Relaxed crystal structures

MnAl2 (Immm), no spin, relaxed in r2SCAN:
{"group": "Immm", "cell": {"a": 2.874, "b": 3.165, "c": 8.511}, "sites": [["Mn", "2a", 0, 0, 0], ["Al", "4i", 0, 0, 0.3466]]}

TcAl2 (Immm), relaxed in r2SCAN:
{"group": "Immm", "cell": {"a": 3.08, "b": 3.281, "c": 8.474}, "sites": [["Tc", "2a", 0, 0, 0], ["Al", "4i", 0, 0, 0.342]]}
